Relaxed structures: Im-3m Ta(110) on R-3m CuGaO2(01-12)

9 cells of Ta(110) on 4 of CuGaO2(01-12), with [1-1-1] along [4-1-3-1]; the film is strained by +4.3% and −1.8% in the plane and −1.4% along its normal. The learned potential PET-MAD placed the film on the substrate, for up to three pairs of terminations. DFT then relaxed up to 6 Å on each side of the interface, with the rest of the substrate held and the rest of the film rigid, and the same atoms of each slab alone.

The interface (Cu36Ga36O72Ta45), relaxed in r2SCAN+rVV10:
189
Lattice="5.92 5.9763 0 -5.92 5.9763 0 0 0 44.8" pbc="T T F"
O -0.001 1.851 6.513
O -2.961 7.828 6.513
O -0.001 7.828 6.513
O 2.959 7.828 6.513
Cu 0.001 0.082 7.082
Ga -1.481 2.864 7.1
Ga 1.479 2.864 7.1
Cu -2.959 6.058 7.082
Cu 0.001 6.058 7.082
Cu 2.961 6.058 7.082
Ga -1.481 8.841 7.1
Ga 1.479 8.841 7.1
O -2.959 4.229 7.467
O 0.001 4.229 7.467
O 2.961 4.229 7.467
O 0.001 10.205 7.467
O -1.479 2.615 9.017
O 1.481 2.615 9.017
O -1.479 8.591 9.017
O 1.481 8.591 9.017
Ga -2.96 3.848 9.451
Ga 0 3.848 9.451
Ga 2.96 3.848 9.451
Cu -4.437 6.814 9.518
Cu -1.477 6.814 9.518
Cu 1.483 6.814 9.518
Cu 4.442 6.814 9.518
Ga 0 9.824 9.451
O -4.439 5.037 9.991
O -1.479 5.037 9.991
O 1.481 5.037 9.991
O 4.441 5.037 9.991
O -2.96 3.352 11.39
O 0 3.352 11.39
O 2.96 3.352 11.39
O 0 9.328 11.39
Cu 0 1.578 11.919
Ga -4.44 4.566 11.919
Ga -1.48 4.566 11.919
Ga 1.48 4.566 11.919
Ga 4.44 4.566 11.919
Cu -2.96 7.554 11.919
Cu 0 7.554 11.919
Cu 2.96 7.554 11.919
O -2.96 5.78 12.448
O 0 5.78 12.448
O 2.96 5.78 12.448
O 0 11.757 12.448
O -1.48 4.085 13.846
O 1.48 4.085 13.846
O -1.48 10.061 13.846
O 1.48 10.061 13.846
Cu -1.48 2.311 14.376
Cu 1.48 2.311 14.376
Ga -2.96 5.299 14.376
Ga 0 5.299 14.376
Ga 2.96 5.299 14.376
Cu -1.48 8.287 14.376
Cu 1.48 8.287 14.376
Ga 0 11.276 14.376
O -4.44 6.513 14.905
O -1.48 6.513 14.905
O 1.48 6.513 14.905
O 4.44 6.513 14.905
O -2.96 4.818 16.302
O 0 4.818 16.302
O 2.96 4.818 16.302
O 0 10.794 16.302
Cu -2.96 3.044 16.832
Cu 0 3.044 16.832
Cu 2.96 3.044 16.832
Ga -4.44 6.032 16.832
Ga -1.48 6.032 16.832
Ga 1.48 6.032 16.832
Ga 4.44 6.032 16.832
Cu 0 9.021 16.832
O 0 1.27 17.361
O -2.96 7.247 17.361
O 0 7.246 17.361
O 2.96 7.247 17.361
O -4.44 5.551 18.759
O -1.48 5.551 18.759
O 1.48 5.551 18.759
O 4.44 5.551 18.759
Ga 0 0.789 19.288
Cu -1.48 3.777 19.288
Cu 1.48 3.777 19.288
Ga -2.96 6.765 19.288
Ga 0 6.765 19.288
Ga 2.96 6.765 19.288
Cu -1.48 9.754 19.288
Cu 1.48 9.754 19.288
O -1.48 2.003 19.818
O 1.48 2.003 19.818
O -1.48 7.979 19.818
O 1.48 7.979 19.818
O 0 0.308 21.215
O -2.96 6.284 21.215
O 0 6.284 21.215
O 2.96 6.284 21.215
Ga -1.48 1.522 21.745
Ga 1.48 1.522 21.745
Cu -2.96 4.51 21.745
Cu 0 4.51 21.745
Cu 2.96 4.51 21.745
Ga -1.48 7.498 21.745
Ga 1.48 7.498 21.745
Cu 0 10.486 21.745
O -0.004 2.749 22.276
O -2.957 8.728 22.267
O -0.01 8.721 22.26
O 2.976 8.718 22.254
O -4.449 7.029 23.641
O -1.474 7.045 23.643
O 1.508 7.003 23.643
O 4.431 7.02 23.681
Ga -0.009 2.314 24.18
Cu 1.541 5.226 24.196
Cu -4.451 5.255 24.183
Cu -1.519 5.272 24.206
Ga -2.95 8.274 24.166
Ga 0.044 8.281 24.186
Ga 2.933 8.309 24.192
Cu 4.454 5.258 24.358
O 1.468 9.478 24.643
O -1.507 3.517 24.8
O 1.534 3.466 24.794
O -1.457 9.443 24.911
O 0.03 7.489 25.941
O -0.041 1.705 25.996
O -2.964 7.568 25.959
O 2.995 7.718 26.061
Cu 0.097 11.805 26.381
Cu -3.027 5.788 26.498
Ga 1.442 2.642 26.753
Ga -1.475 2.95 26.761
Cu 3.426 6.007 26.752
Ga -1.437 8.452 26.764
O 0.1 4.145 27.021
Ga 1.458 7.899 27.141
Cu -0.254 5.999 27.333
O -2.827 4.299 27.61
O 2.977 4.651 28.014
O 0.553 10.979 28.035
Ta 0.2 4.016 29.053
Ta 4.756 4.839 29.12
Ta -2.273 5.541 29.206
Ta -4.982 6.758 29.168
Ta -3.065 8.783 29.19
Ta 1.615 9.616 29.187
Ta 2.114 6.096 29.265
Ta -0.405 7.663 29.277
Ta -1.643 1.929 29.4
Ta -2.018 3.827 31.449
Ta 0.618 2.463 31.508
Ta 2.546 4.476 31.516
Ta -4.644 5.167 31.509
Ta -0.062 5.841 31.502
Ta 4.565 6.439 31.544
Ta -2.685 7.155 31.522
Ta 1.914 7.836 31.506
Ta -0.727 9.174 31.526
Ta -1.694 2.166 33.796
Ta 0.279 4.158 33.796
Ta -2.352 5.486 33.796
Ta 2.252 6.15 33.796
Ta -4.983 6.814 33.796
Ta -0.379 7.478 33.796
Ta -3.01 8.806 33.796
Ta 1.594 9.47 33.796
Ta -1.037 10.798 33.796
Ta 0.611 2.498 36.131
Ta -2.02 3.826 36.131
Ta 2.585 4.49 36.131
Ta -4.651 5.154 36.131
Ta -0.047 5.818 36.131
Ta 4.558 6.482 36.131
Ta -2.678 7.146 36.131
Ta 1.927 7.81 36.131
Ta -0.704 9.138 36.131
Ta -1.685 2.167 38.298
Ta 0.289 4.159 38.298
Ta -2.342 5.487 38.298
Ta 2.262 6.151 38.298
Ta -4.973 6.815 38.298
Ta -0.369 7.479 38.298
Ta -3 8.807 38.298
Ta 1.604 9.471 38.298
Ta -1.027 10.799 38.298

The strained slab of Im-3m Ta(110) alone (Ta45), relaxed in r2SCAN+rVV10:
45
Lattice="5.92 5.9763 0 -5.92 5.9763 0 0 0 22.4" pbc="T T F"
Ta -1.685 2.199 6.696
Ta 0.287 4.192 6.696
Ta -2.344 5.52 6.696
Ta 2.26 6.185 6.696
Ta -4.974 6.848 6.695
Ta -0.371 7.512 6.696
Ta -3.002 8.841 6.696
Ta 1.603 9.504 6.696
Ta -1.028 10.833 6.696
Ta 0.616 2.532 8.903
Ta -2.015 3.86 8.903
Ta 2.589 4.524 8.903
Ta -4.646 5.188 8.903
Ta -0.042 5.852 8.903
Ta 4.562 6.516 8.903
Ta -2.673 7.18 8.903
Ta 1.931 7.844 8.903
Ta -0.7 9.172 8.903
Ta -1.687 2.2 11.2
Ta 0.286 4.191 11.2
Ta -2.345 5.52 11.2
Ta 2.26 6.184 11.2
Ta -4.976 6.848 11.2
Ta -0.372 7.512 11.2
Ta -3.003 8.84 11.2
Ta 1.602 9.504 11.2
Ta -1.029 10.832 11.2
Ta 0.619 2.531 13.536
Ta -2.012 3.859 13.536
Ta 2.592 4.523 13.536
Ta -4.644 5.188 13.536
Ta -0.039 5.851 13.536
Ta 4.565 6.516 13.536
Ta -2.67 7.18 13.536
Ta 1.934 7.844 13.536
Ta -0.697 9.172 13.536
Ta -1.677 2.2 15.703
Ta 0.296 4.192 15.703
Ta -2.335 5.52 15.703
Ta 2.27 6.184 15.703
Ta -4.966 6.848 15.703
Ta -0.362 7.512 15.703
Ta -2.993 8.84 15.703
Ta 1.612 9.504 15.703
Ta -1.019 10.832 15.703
